Relaxed surfaces of Ca5Ir19P12 (P-62m)

Miller indices refer to the conventional cell with roughly a = 12.6 Å, c = 4.0 Å. A slab's termination, or an adsorbate's site, needn't be the most stable one. Unless it was free, the lattice is the bulk crystal's, which may come from another functional.

A (22-41) slab with CO added as an adsorbate (1 C, 20 Ca, 76 Ir, 1 O and 48 P atoms), relaxed in RPBE with the first 72 atoms held:
146
Lattice="15.0529 0 0 -1.0732 15.0146 0 0 0 24.1465" pbc="T T F"
P 13.72 9.75 6.346
P 8.747 14.38 6.346
P 11.889 4.338 6.4
P 3.479 12.168 6.4
Ca 11.705 7.434 6.515
Ca 6.58 12.206 6.515
P 8.868 6.658 6.606
P 6.009 9.321 6.606
Ir 10.217 2.01 6.835
Ir 7.305 4.841 6.763
Ir 4.308 7.631 6.763
Ir 1.277 10.335 6.835
Ir 2.031 2.181 6.91
Ca 0.017 0.019 7.037
Ir 7.877 0.413 6.975
Ca 5.14 2.558 7.008
Ir 13.996 5.165 6.991
Ca 2.185 5.309 7.008
Ir -0.149 7.886 6.975
Ir 4.154 14.328 6.991
Ir 12.995 2.474 7.1
Ir 1.541 13.138 7.1
Ir 14.068 11.9 7.204
Ir 10.867 14.881 7.204
P 8.132 2.795 7.378
P 5.262 5.652 7.432
P 2.208 8.311 7.378
Ir 11.719 10.397 7.375
Ir 9.535 12.431 7.375
Ir 9.975 4.814 7.511
Ir 8.998 9.664 7.478
Ir 4.091 10.293 7.511
P 3.179 0.367 7.624
P 0.14 3.197 7.624
Ir 6.97 7.486 7.679
P 11.969 12.855 7.76
P 13.976 6.688 8.698
P 5.675 14.417 8.698
P 11.854 1.589 8.858
Ir 9.457 7.237 8.94
Ir 6.544 9.949 8.94
P 0.74 11.937 8.858
Ir 12.237 4.445 9.128
P 11.065 9.079 9.092
P 8.267 11.684 9.092
Ir 3.561 12.523 9.128
Ir 4.302 4.621 9.318
Ca 13.98 9.626 9.318
Ca 8.604 14.63 9.318
Ir 7.306 1.733 9.402
Ir 9.967 2.747 9.413
Ir 1.207 7.411 9.402
Ir 2.029 10.137 9.413
Ir 4.776 0.47 9.508
Ir 0.128 4.797 9.508
Ir 14.109 2.18 9.611
Ir 1.169 14.229 9.611
Ca 7.34 4.932 9.654
Ca 4.397 7.673 9.654
Ir 11.088 11.909 9.697
Ir 13.815 12.724 9.835
Ir 11.707 14.687 9.835
Ca 2.246 2.412 9.892
P 10.303 5.276 10.026
Ir 12.118 7.17 9.952
P 7.425 7.974 10.009
P 4.528 10.653 10.026
Ir 6.288 12.598 9.952
P 5.274 2.742 10.219
P 2.359 5.456 10.219
Ir 9.078 9.75 10.183
P 0.226 0.243 10.396
P 8.909 1.768 11.235
P 1.128 9.011 11.235
P 14.039 3.903 11.381
P 2.893 14.28 11.381
Ir 11.586 9.501 11.472
Ir 8.651 12.234 11.471
Ir 14.433 6.735 11.571
P 13.188 11.45 11.613
P 10.481 13.97 11.613
Ir 5.689 14.876 11.571
Ca 11.886 1.926 11.849
Ir 9.478 4.071 11.836
Ir 6.457 6.935 11.805
Ir 3.383 9.744 11.838
Ca 1.074 11.994 11.849
Ir 12.153 5.043 11.936
Ir 4.164 12.48 11.935
Ir 4.358 1.52 12.038
Ir 6.931 2.718 12.017
Ir 1.207 4.453 12.036
Ir 2.217 7.107 12.017
Ca 9.487 7.252 12.177
Ca 6.558 9.979 12.177
Ir 13.223 14.201 12.153
Ir 1.981 0.012 12.33
Ir -0.13 1.976 12.33
Ca 4.419 4.746 12.381
Ir 14.255 9.525 12.354
Ir 8.484 14.896 12.354
P 12.568 7.617 12.554
P 9.558 10.266 12.594
P 6.702 13.079 12.553
P 7.43 5.057 12.745
P 4.515 7.771 12.745
Ir 11.197 12.026 12.658
P 2.393 2.571 12.962
P 11.107 4.127 13.84
P 3.325 11.373 13.841
Ir 8.932 2.282 13.9
Ir 1.639 9.07 13.902
Ir 13.657 11.732 13.966
Ir 10.727 14.459 13.967
P 6.32 1.677 14.118
P 1.224 6.429 14.123
P 13.835 1.459 14.324
Ir 11.611 6.463 14.283
Ir 14.282 7.571 14.287
Ir 5.619 12.043 14.283
P 0.468 13.904 14.325
Ir 6.532 14.786 14.286
Ir 9.085 5.175 14.382
Ir 4.515 9.431 14.383
Ir 8.637 9.276 14.464
Ir 4.188 2.47 14.593
Ir 6.507 3.976 14.561
Ir 2.162 4.357 14.594
Ca 14.097 4.395 14.569
Ir 3.505 6.774 14.562
Ca 3.377 14.373 14.568
Ir 11.695 2.125 14.713
Ir 1.285 11.817 14.712
P 9.877 0.432 14.814
Ir 1.369 1.469 14.769
P -0.274 9.885 14.813
Ca 11.7 9.554 14.885
Ca 8.696 12.352 14.886
Ir 13.375 14.367 14.877
P 11.766 12.637 15.045
Ca 6.561 7.046 15.137
P 9.66 7.309 15.161
P 6.602 10.157 15.161
P 4.463 4.793 15.346
C 1.573 1.697 16.616
O 1.705 1.85 17.764

A (22-41) slab with O2H added as an adsorbate (20 Ca, 1 H, 76 Ir, 2 O and 48 P atoms), relaxed in RPBE with the first 72 atoms held:
147
Lattice="15.0529 0 0 -1.0732 15.0146 0 0 0 24.1465" pbc="T T F"
P 13.72 9.75 6.346
P 8.747 14.38 6.346
P 11.889 4.338 6.4
P 3.479 12.168 6.4
Ca 11.705 7.434 6.515
Ca 6.58 12.206 6.515
P 8.868 6.658 6.606
P 6.009 9.321 6.606
Ir 10.217 2.01 6.835
Ir 7.305 4.841 6.763
Ir 4.308 7.631 6.763
Ir 1.277 10.335 6.835
Ir 2.031 2.181 6.91
Ca 0.017 0.019 7.037
Ir 7.877 0.413 6.975
Ca 5.14 2.558 7.008
Ir 13.996 5.165 6.991
Ca 2.185 5.309 7.008
Ir -0.149 7.886 6.975
Ir 4.154 14.328 6.991
Ir 12.995 2.474 7.1
Ir 1.541 13.138 7.1
Ir 14.068 11.9 7.204
Ir 10.867 14.881 7.204
P 8.132 2.795 7.378
P 5.262 5.652 7.432
P 2.208 8.311 7.378
Ir 11.719 10.397 7.375
Ir 9.535 12.431 7.375
Ir 9.975 4.814 7.511
Ir 8.998 9.664 7.478
Ir 4.091 10.293 7.511
P 3.179 0.367 7.624
P 0.14 3.197 7.624
Ir 6.97 7.486 7.679
P 11.969 12.855 7.76
P 13.976 6.688 8.698
P 5.675 14.417 8.698
P 11.854 1.589 8.858
Ir 9.457 7.237 8.94
Ir 6.544 9.949 8.94
P 0.74 11.937 8.858
Ir 12.237 4.445 9.128
P 11.065 9.079 9.092
P 8.267 11.684 9.092
Ir 3.561 12.523 9.128
Ir 4.302 4.621 9.318
Ca 13.98 9.626 9.318
Ca 8.604 14.63 9.318
Ir 7.306 1.733 9.402
Ir 9.967 2.747 9.413
Ir 1.207 7.411 9.402
Ir 2.029 10.137 9.413
Ir 4.776 0.47 9.508
Ir 0.128 4.797 9.508
Ir 14.109 2.18 9.611
Ir 1.169 14.229 9.611
Ca 7.34 4.932 9.654
Ca 4.397 7.673 9.654
Ir 11.088 11.909 9.697
Ir 13.815 12.724 9.835
Ir 11.707 14.687 9.835
Ca 2.246 2.412 9.892
P 10.303 5.276 10.026
Ir 12.118 7.17 9.952
P 7.425 7.974 10.009
P 4.528 10.653 10.026
Ir 6.288 12.598 9.952
P 5.274 2.742 10.219
P 2.359 5.456 10.219
Ir 9.078 9.75 10.183
P 0.226 0.243 10.396
P 8.91 1.768 11.239
P 1.129 9.013 11.24
P 14.042 3.903 11.38
Ir 11.599 9.515 11.438
Ir 8.663 12.246 11.441
P 2.893 14.284 11.38
Ir 14.428 6.735 11.584
P 13.18 11.453 11.621
P 10.484 13.963 11.619
Ir 5.688 14.873 11.584
Ir 9.482 4.069 11.834
Ir 6.461 6.938 11.81
Ir 3.385 9.748 11.834
Ca 11.893 1.921 11.874
Ir 12.157 5.043 11.94
Ca 1.068 11.999 11.876
Ir 4.164 12.485 11.94
Ir 4.356 1.524 12.036
Ir 6.933 2.711 12.023
Ir 1.209 4.454 12.038
Ir 2.213 7.109 12.022
Ir 13.217 14.197 12.143
Ca 9.496 7.255 12.166
Ca 6.563 9.986 12.168
Ir 14.891 1.959 12.288
Ir 0.893 14.991 12.286
Ca 4.442 4.771 12.375
Ir 14.252 9.522 12.357
Ir 8.482 14.894 12.355
P 12.576 7.656 12.574
P 9.567 10.272 12.588
P 6.738 13.087 12.568
P 7.44 5.056 12.746
P 4.515 7.782 12.746
Ir 11.187 12.018 12.671
P 2.457 2.639 12.974
Ir 8.947 2.277 13.901
P 11.145 4.147 13.861
Ir 1.638 9.088 13.9
P 3.344 11.412 13.862
Ir 13.664 11.738 13.957
Ir 10.737 14.472 13.953
P 6.367 1.687 14.143
P 1.233 6.464 14.143
Ir 11.62 6.493 14.292
Ir 14.276 7.599 14.314
Ir 5.653 12.054 14.291
Ir 6.565 14.772 14.315
P 13.934 1.56 14.422
Ir 9.107 5.153 14.379
Ir 8.603 9.241 14.391
Ir 4.495 9.452 14.38
P 0.562 14.007 14.42
Ir 1.398 1.494 14.583
Ir 4.205 2.46 14.603
Ir 6.534 3.987 14.575
Ir 2.166 4.365 14.604
Ca 14.116 4.441 14.572
Ir 3.513 6.803 14.574
Ca 3.423 14.395 14.577
Ir 11.727 2.144 14.731
Ir 1.304 11.849 14.73
P 9.91 0.434 14.813
P -0.27 9.915 14.81
Ir 13.432 14.426 14.8
P 11.846 12.727 15.034
Ca 6.563 7.049 15.115
P 9.637 7.298 15.121
P 6.599 10.135 15.123
P 4.467 4.797 15.329
Ca 8.878 12.23 15.331
Ca 11.601 9.69 15.455
O 9.911 10.625 16.666
O 11.107 10.841 17.594
H 10.791 10.333 18.366

A (22-41) slab with O2H added as an adsorbate (20 Ca, 1 H, 76 Ir, 2 O and 48 P atoms), relaxed in RPBE with the first 72 atoms held:
147
Lattice="15.0529 0 0 -1.0732 15.0146 0 0 0 24.1465" pbc="T T F"
P 4.461 4.791 6.299
Ca 6.561 7.046 6.531
P 9.642 7.331 6.512
P 6.624 10.14 6.512
P 11.794 12.668 6.618
P 9.883 0.44 6.806
Ca 11.707 9.584 6.792
P -0.266 9.889 6.806
Ca 8.725 12.361 6.792
Ir 13.406 14.399 6.797
Ir 11.703 2.142 6.938
Ir 1.302 11.825 6.938
Ir 1.378 1.48 7.002
Ir 4.163 2.455 6.988
Ir 2.152 4.327 6.988
Ir 6.512 3.979 7.08
Ca 14.085 4.404 7.081
Ir 3.504 6.779 7.08
Ca 3.389 14.363 7.081
P 13.912 1.532 7.215
P 0.536 13.986 7.215
Ir 9.061 5.185 7.252
Ir 14.275 7.53 7.323
Ir 8.655 9.295 7.251
Ir 4.526 9.408 7.252
Ir 6.493 14.776 7.323
Ir 11.594 6.466 7.357
Ir 5.623 12.025 7.357
P 6.293 1.679 7.557
P 1.226 6.396 7.557
Ir 8.901 2.282 7.699
Ir 1.642 9.041 7.699
Ir 13.685 11.748 7.697
Ir 10.743 14.488 7.697
P 11.089 4.136 7.81
P 3.334 11.356 7.81
P 2.419 2.598 8.648
P 7.425 5.053 8.932
P 4.51 7.766 8.932
Ir 11.229 12.061 8.968
P 12.454 7.587 9.126
P 9.576 10.285 9.143
P 6.679 12.963 9.126
Ir 14.269 9.481 9.2
Ir 8.439 14.909 9.2
Ir 1.986 0.02 9.316
Ir -0.122 1.982 9.316
Ca 4.397 4.722 9.26
Ir 4.393 1.524 9.54
Ir 1.207 4.49 9.54
Ca 9.491 7.243 9.497
Ca 6.548 9.983 9.497
Ir 13.239 14.219 9.455
Ir 6.927 2.78 9.643
Ir 2.279 7.108 9.643
Ir 9.457 4.043 9.75
Ir 12.118 5.057 9.738
Ir 3.359 9.722 9.75
Ir 4.18 12.448 9.738
Ca 11.829 1.926 9.834
Ir 6.453 6.931 9.834
Ca 1.078 11.936 9.834
Ir 14.388 6.755 10.024
Ir 5.712 14.833 10.024
P 13.216 11.389 10.059
P 10.418 13.994 10.059
Ir 11.608 9.547 10.212
Ir 8.695 12.26 10.212
P 14.005 3.9 10.294
P 2.891 14.248 10.294
P 8.914 1.743 10.396
P 1.104 9.016 10.396
P 0.237 0.256 11.199
P 5.242 2.728 11.443
P 2.344 5.424 11.442
Ir 9.082 9.753 11.419
P 10.317 5.25 11.633
P 4.5 10.665 11.634
Ir 12.118 7.196 11.73
P 7.429 7.98 11.665
Ir 6.315 12.601 11.731
Ca 2.247 2.414 11.815
Ir 13.818 12.764 11.781
Ir 11.747 14.694 11.781
Ir 11.109 11.933 11.85
Ir 14.187 2.153 12.011
Ca 7.297 4.909 11.978
Ca 4.373 7.63 11.975
Ir 1.134 14.301 12.009
Ir 4.782 0.448 12.091
Ir 0.105 4.801 12.089
Ir 9.968 2.72 12.158
Ir 2.003 10.139 12.157
Ir 7.297 1.748 12.255
Ir 1.219 7.409 12.25
Ir 12.258 4.373 12.43
Ir 4.262 4.577 12.42
Ca 13.95 9.626 12.354
Ir 3.488 12.542 12.427
Ca 8.609 14.601 12.355
Ir 9.482 7.217 12.71
P 11 9.045 12.68
Ir 6.523 9.973 12.709
P 8.239 11.616 12.681
P 11.869 1.554 12.818
P 0.702 11.947 12.815
P 13.984 6.69 12.937
P 5.676 14.424 12.94
P 11.97 12.854 13.831
P 3.187 0.373 13.984
P 0.155 3.217 13.987
Ir 6.985 7.504 13.974
Ir 10.004 4.779 14.089
Ir 9.032 9.702 14.116
Ir 4.055 10.325 14.088
P 5.276 5.67 14.215
P 8.102 2.777 14.27
P 2.184 8.266 14.274
Ir 11.738 10.425 14.297
Ir 9.562 12.452 14.298
Ir 14.055 11.92 14.433
Ir 10.893 14.867 14.435
Ir 13.012 2.491 14.52
Ir 1.558 13.147 14.519
Ca 0.025 0.025 14.567
Ir 14.009 5.17 14.637
Ir 4.153 14.334 14.635
Ir 7.86 0.412 14.679
Ir 1.992 2.132 14.717
Ir -0.15 7.865 14.683
Ir 10.213 1.993 14.753
Ir 4.304 7.648 14.85
Ir 1.264 10.322 14.755
Ir 7.317 4.841 14.857
P 8.884 6.61 15.026
P 5.957 9.333 15.028
Ca 5.029 2.629 15.181
P 11.915 4.35 15.239
Ca 11.715 7.422 15.169
Ca 6.566 12.217 15.168
P 13.752 9.761 15.309
P 3.486 12.187 15.253
P 8.76 14.414 15.31
Ca 2.301 5.206 15.395
O 3.949 4.146 16.563
O 2.739 3.878 17.422
H 3.033 4.291 18.255

A (22-41) slab with O2H added as an adsorbate (20 Ca, 1 H, 76 Ir, 2 O and 48 P atoms), relaxed in RPBE with the first 72 atoms held:
147
Lattice="15.0529 0 0 -1.0732 15.0146 0 0 0 24.1465" pbc="T T F"
P 13.72 9.75 6.346
P 8.747 14.38 6.346
P 11.889 4.338 6.4
P 3.479 12.168 6.4
Ca 11.705 7.434 6.515
Ca 6.58 12.206 6.515
P 8.868 6.658 6.606
P 6.009 9.321 6.606
Ir 10.217 2.01 6.835
Ir 7.305 4.841 6.763
Ir 4.308 7.631 6.763
Ir 1.277 10.335 6.835
Ir 2.031 2.181 6.91
Ca 0.017 0.019 7.037
Ir 7.877 0.413 6.975
Ca 5.14 2.558 7.008
Ir 13.996 5.165 6.991
Ca 2.185 5.309 7.008
Ir -0.149 7.886 6.975
Ir 4.154 14.328 6.991
Ir 12.995 2.474 7.1
Ir 1.541 13.138 7.1
Ir 14.068 11.9 7.204
Ir 10.867 14.881 7.204
P 8.132 2.795 7.378
P 5.262 5.652 7.432
P 2.208 8.311 7.378
Ir 11.719 10.397 7.375
Ir 9.535 12.431 7.375
Ir 9.975 4.814 7.511
Ir 8.998 9.664 7.478
Ir 4.091 10.293 7.511
P 3.179 0.367 7.624
P 0.14 3.197 7.624
Ir 6.97 7.486 7.679
P 11.969 12.855 7.76
P 13.976 6.688 8.698
P 5.675 14.417 8.698
P 11.854 1.589 8.858
Ir 9.457 7.237 8.94
Ir 6.544 9.949 8.94
P 0.74 11.937 8.858
Ir 12.237 4.445 9.128
P 11.065 9.079 9.092
P 8.267 11.684 9.092
Ir 3.561 12.523 9.128
Ir 4.302 4.621 9.318
Ca 13.98 9.626 9.318
Ca 8.604 14.63 9.318
Ir 7.306 1.733 9.402
Ir 9.967 2.747 9.413
Ir 1.207 7.411 9.402
Ir 2.029 10.137 9.413
Ir 4.776 0.47 9.508
Ir 0.128 4.797 9.508
Ir 14.109 2.18 9.611
Ir 1.169 14.229 9.611
Ca 7.34 4.932 9.654
Ca 4.397 7.673 9.654
Ir 11.088 11.909 9.697
Ir 13.815 12.724 9.835
Ir 11.707 14.687 9.835
Ca 2.246 2.412 9.892
P 10.303 5.276 10.026
Ir 12.118 7.17 9.952
P 7.425 7.974 10.009
P 4.528 10.653 10.026
Ir 6.288 12.598 9.952
P 5.274 2.742 10.219
P 2.359 5.456 10.219
Ir 9.078 9.75 10.183
P 0.226 0.243 10.396
P 8.921 1.773 11.234
P 1.131 9.019 11.239
P 14.047 3.922 11.404
Ir 11.583 9.531 11.435
P 2.894 14.283 11.377
Ir 8.645 12.239 11.477
Ir 14.435 6.721 11.596
P 13.208 11.424 11.62
P 10.479 13.981 11.612
Ir 5.684 14.875 11.579
Ir 9.475 4.08 11.81
Ir 6.465 6.935 11.817
Ir 3.379 9.751 11.844
Ca 11.905 1.93 11.875
Ir 12.131 5.045 11.945
Ca 1.065 11.986 11.867
Ir 4.162 12.484 11.939
Ir 4.35 1.528 12.05
Ir 6.946 2.713 12.021
Ir 2.255 7.121 11.985
Ir 1.227 4.484 12.079
Ir 13.218 14.189 12.146
Ca 9.499 7.263 12.153
Ca 6.551 9.978 12.176
Ir -0.127 1.958 12.254
Ir 0.898 14.963 12.295
Ca 4.456 4.755 12.39
Ir 14.253 9.454 12.383
Ir 8.487 14.905 12.353
P 12.513 7.608 12.472
P 9.554 10.278 12.581
Ir 11.206 12.029 12.635
P 6.706 13.09 12.576
P 7.487 5.069 12.735
P 4.511 7.752 12.762
P 2.473 2.661 13.029
P 3.325 11.371 13.842
Ir 9.006 2.299 13.889
P 11.238 4.128 13.909
Ir 1.646 9.039 13.899
P 1.165 6.284 13.956
Ir 13.664 11.721 13.953
Ir 10.747 14.453 13.952
P 6.355 1.702 14.131
Ir 5.623 12.023 14.284
Ir 6.567 14.809 14.297
P 13.995 1.567 14.409
Ir 9.201 5.19 14.354
Ir 11.77 6.473 14.367
Ir 14.296 7.522 14.393
Ir 8.65 9.261 14.449
Ir 4.498 9.414 14.386
P 0.545 13.972 14.427
Ir 3.456 6.713 14.543
Ca 3.422 14.398 14.546
Ir 1.369 1.441 14.571
Ir 4.243 2.554 14.612
Ir 6.624 3.995 14.562
Ir 11.789 2.119 14.744
Ir 1.968 4.27 14.712
Ir 1.294 11.813 14.723
P 9.932 0.446 14.812
Ca 11.697 9.608 14.828
P -0.259 9.87 14.8
Ir 13.409 14.393 14.814
Ca 8.711 12.367 14.874
P 11.8 12.659 15.046
Ca 6.564 7.045 15.088
P 9.716 7.323 15.101
P 6.608 10.135 15.153
P 4.534 4.799 15.348
Ca 14.183 4.388 15.748
O 13.287 6.406 15.828
O 1.166 4.387 16.714
H 1.654 5.06 17.213

A (22-41) slab with O2H added as an adsorbate (20 Ca, 1 H, 76 Ir, 2 O and 48 P atoms), relaxed in RPBE with the first 72 atoms held:
147
Lattice="15.0529 0 0 -1.0732 15.0146 0 0 0 24.1465" pbc="T T F"
P 4.461 4.791 6.299
Ca 6.561 7.046 6.531
P 9.642 7.331 6.512
P 6.624 10.14 6.512
P 11.794 12.668 6.618
P 9.883 0.44 6.806
Ca 11.707 9.584 6.792
P -0.266 9.889 6.806
Ca 8.725 12.361 6.792
Ir 13.406 14.399 6.797
Ir 11.703 2.142 6.938
Ir 1.302 11.825 6.938
Ir 1.378 1.48 7.002
Ir 4.163 2.455 6.988
Ir 2.152 4.327 6.988
Ir 6.512 3.979 7.08
Ca 14.085 4.404 7.081
Ir 3.504 6.779 7.08
Ca 3.389 14.363 7.081
P 13.912 1.532 7.215
P 0.536 13.986 7.215
Ir 9.061 5.185 7.252
Ir 14.275 7.53 7.323
Ir 8.655 9.295 7.251
Ir 4.526 9.408 7.252
Ir 6.493 14.776 7.323
Ir 11.594 6.466 7.357
Ir 5.623 12.025 7.357
P 6.293 1.679 7.557
P 1.226 6.396 7.557
Ir 8.901 2.282 7.699
Ir 1.642 9.041 7.699
Ir 13.685 11.748 7.697
Ir 10.743 14.488 7.697
P 11.089 4.136 7.81
P 3.334 11.356 7.81
P 2.419 2.598 8.648
P 7.425 5.053 8.932
P 4.51 7.766 8.932
Ir 11.229 12.061 8.968
P 12.454 7.587 9.126
P 9.576 10.285 9.143
P 6.679 12.963 9.126
Ir 14.269 9.481 9.2
Ir 8.439 14.909 9.2
Ir 1.986 0.02 9.316
Ir -0.122 1.982 9.316
Ca 4.397 4.722 9.26
Ir 4.393 1.524 9.54
Ir 1.207 4.49 9.54
Ca 9.491 7.243 9.497
Ca 6.548 9.983 9.497
Ir 13.239 14.219 9.455
Ir 6.927 2.78 9.643
Ir 2.279 7.108 9.643
Ir 9.457 4.043 9.75
Ir 12.118 5.057 9.738
Ir 3.359 9.722 9.75
Ir 4.18 12.448 9.738
Ca 11.829 1.926 9.834
Ir 6.453 6.931 9.834
Ca 1.078 11.936 9.834
Ir 14.388 6.755 10.024
Ir 5.712 14.833 10.024
P 13.216 11.389 10.059
P 10.418 13.994 10.059
Ir 11.608 9.547 10.212
Ir 8.695 12.26 10.212
P 14.005 3.9 10.294
P 2.891 14.248 10.294
P 8.914 1.743 10.396
P 1.104 9.016 10.396
P 0.242 0.256 11.194
P 5.254 2.732 11.432
P 2.335 5.435 11.443
Ir 9.071 9.755 11.414
P 10.331 5.263 11.621
P 4.496 10.669 11.63
Ir 12.092 7.197 11.736
P 7.414 7.985 11.666
Ir 6.313 12.607 11.729
Ca 2.258 2.417 11.783
Ir 11.118 11.93 11.846
Ir 13.829 12.766 11.782
Ir 11.76 14.684 11.78
Ir 14.202 2.153 12.005
Ca 7.288 4.915 11.983
Ca 4.367 7.628 11.984
Ir 1.136 14.321 12.018
Ir 4.803 0.441 12.09
Ir 10.001 2.717 12.149
Ir 0.087 4.807 12.106
Ir 2.007 10.14 12.153
Ir 7.31 1.755 12.26
Ir 1.216 7.406 12.257
Ir 4.252 4.573 12.414
Ca 13.931 9.642 12.35
Ir 3.484 12.547 12.42
Ca 8.613 14.596 12.353
Ir 12.275 4.455 12.544
Ir 9.457 7.228 12.71
P 10.98 9.058 12.679
Ir 6.511 9.978 12.705
P 8.231 11.619 12.677
P 11.872 1.524 12.801
P 0.7 11.947 12.83
P 13.952 6.692 12.958
P 5.696 14.426 12.955
P 11.969 12.866 13.822
P 3.198 0.374 13.991
P 0.17 3.196 13.967
Ir 6.959 7.513 13.976
Ir 9.915 4.789 14.054
Ir 9.01 9.708 14.117
Ir 4.054 10.332 14.093
P 8.131 2.812 14.271
P 5.214 5.648 14.268
P 2.193 8.323 14.256
Ir 11.702 10.44 14.3
Ir 9.559 12.45 14.291
Ir 14.041 11.92 14.445
Ir 10.882 14.871 14.443
Ir 13.037 2.476 14.484
Ir 1.555 13.165 14.525
Ca 0.038 0.024 14.614
Ir -0.181 7.965 14.623
Ir 4.163 14.308 14.632
Ir 7.898 0.428 14.675
Ir 2.063 2.192 14.697
Ca 5.155 2.529 14.676
Ir 14.017 5.192 14.719
Ir 1.272 10.367 14.748
Ir 10.243 2.032 14.764
Ir 7.272 4.853 14.879
Ca 2.121 5.333 14.872
Ir 4.29 7.658 14.869
P 8.843 6.632 15.031
P 5.956 9.346 15.032
Ca 11.696 7.406 15.143
P 11.798 4.247 15.168
Ca 6.562 12.226 15.175
P 13.684 9.789 15.331
P 3.466 12.176 15.283
P 8.767 14.397 15.323
O 14.516 5.225 16.676
O 0.976 5.44 16.982
H 0.907 6.306 17.427

A (22-41) slab (20 Ca, 76 Ir and 48 P atoms), relaxed in RPBE with the first 72 atoms held:
144
Lattice="15.0529 0 0 -1.0732 15.0146 0 0 0 24.1465" pbc="T T F"
P 4.461 4.791 6.299
Ca 6.561 7.046 6.531
P 9.642 7.331 6.512
P 6.624 10.14 6.512
P 11.794 12.668 6.618
P 9.883 0.44 6.806
Ca 11.707 9.584 6.792
P -0.266 9.889 6.806
Ca 8.725 12.361 6.792
Ir 13.406 14.399 6.797
Ir 11.703 2.142 6.938
Ir 1.302 11.825 6.938
Ir 1.378 1.48 7.002
Ir 4.163 2.455 6.988
Ir 2.152 4.327 6.988
Ir 6.512 3.979 7.08
Ca 14.085 4.404 7.081
Ir 3.504 6.779 7.08
Ca 3.389 14.363 7.081
P 13.912 1.532 7.215
P 0.536 13.986 7.215
Ir 9.061 5.185 7.252
Ir 14.275 7.53 7.323
Ir 8.655 9.295 7.251
Ir 4.526 9.408 7.252
Ir 6.493 14.776 7.323
Ir 11.594 6.466 7.357
Ir 5.623 12.025 7.357
P 6.293 1.679 7.557
P 1.226 6.396 7.557
Ir 8.901 2.282 7.699
Ir 1.642 9.041 7.699
Ir 13.685 11.748 7.697
Ir 10.743 14.488 7.697
P 11.089 4.136 7.81
P 3.334 11.356 7.81
P 2.419 2.598 8.648
P 7.425 5.053 8.932
P 4.51 7.766 8.932
Ir 11.229 12.061 8.968
P 12.454 7.587 9.126
P 9.576 10.285 9.143
P 6.679 12.963 9.126
Ir 14.269 9.481 9.2
Ir 8.439 14.909 9.2
Ir 1.986 0.02 9.316
Ir -0.122 1.982 9.316
Ca 4.397 4.722 9.26
Ir 4.393 1.524 9.54
Ir 1.207 4.49 9.54
Ca 9.491 7.243 9.497
Ca 6.548 9.983 9.497
Ir 13.239 14.219 9.455
Ir 6.927 2.78 9.643
Ir 2.279 7.108 9.643
Ir 9.457 4.043 9.75
Ir 12.118 5.057 9.738
Ir 3.359 9.722 9.75
Ir 4.18 12.448 9.738
Ca 11.829 1.926 9.834
Ir 6.453 6.931 9.834
Ca 1.078 11.936 9.834
Ir 14.388 6.755 10.024
Ir 5.712 14.833 10.024
P 13.216 11.389 10.059
P 10.418 13.994 10.059
Ir 11.608 9.547 10.212
Ir 8.695 12.26 10.212
P 14.005 3.9 10.294
P 2.891 14.248 10.294
P 8.914 1.743 10.396
P 1.104 9.016 10.396
P 0.24 0.257 11.201
P 5.254 2.727 11.431
P 2.345 5.434 11.432
Ir 9.078 9.75 11.416
P 10.318 5.253 11.63
P 4.504 10.666 11.63
Ir 12.117 7.198 11.735
P 7.427 7.977 11.669
Ir 6.316 12.599 11.734
Ca 2.252 2.418 11.802
Ir 11.112 11.936 11.846
Ir 13.82 12.768 11.782
Ir 11.75 14.696 11.782
Ir 14.202 2.154 12.02
Ca 7.301 4.91 11.986
Ca 4.377 7.631 11.986
Ir 1.137 14.318 12.02
Ir 4.796 0.442 12.093
Ir 0.099 4.815 12.093
Ir 9.971 2.717 12.157
Ir 2 10.14 12.156
Ir 7.303 1.743 12.26
Ir 1.218 7.408 12.261
Ir 12.257 4.373 12.429
Ir 4.266 4.58 12.405
Ca 13.945 9.636 12.356
Ir 3.491 12.537 12.43
Ca 8.618 14.596 12.356
Ir 9.479 7.215 12.713
P 10.996 9.046 12.68
Ir 6.521 9.969 12.712
P 8.24 11.612 12.681
P 11.875 1.553 12.819
P 0.702 11.956 12.82
P 13.976 6.701 12.956
P 5.689 14.417 12.954
P 11.974 12.86 13.823
P 3.184 0.382 14.003
P 0.155 3.201 14.002
Ir 6.982 7.499 13.98
Ir 9.994 4.776 14.088
Ir 9.027 9.696 14.118
Ir 4.052 10.31 14.089
P 8.142 2.792 14.264
P 5.251 5.641 14.261
P 2.205 8.321 14.264
Ir 11.73 10.429 14.297
Ir 9.566 12.444 14.298
Ir 14.048 11.929 14.441
Ir 10.898 14.862 14.441
Ir 13.021 2.48 14.527
Ir 1.547 13.164 14.527
Ca 0.032 0.034 14.591
Ir 13.983 5.16 14.63
Ir 4.151 14.315 14.63
Ir 7.89 0.41 14.676
Ir 2.053 2.204 14.737
Ca 5.159 2.533 14.67
Ca 2.159 5.327 14.672
Ir -0.153 7.901 14.676
Ir 10.237 1.993 14.757
Ir 1.259 10.354 14.757
Ir 7.314 4.839 14.874
Ir 4.306 7.642 14.875
P 8.884 6.615 15.03
P 5.966 9.334 15.03
P 11.893 4.325 15.247
Ca 11.72 7.418 15.172
P 3.467 12.171 15.25
Ca 6.565 12.219 15.174
P 13.733 9.778 15.319
P 8.774 14.396 15.319
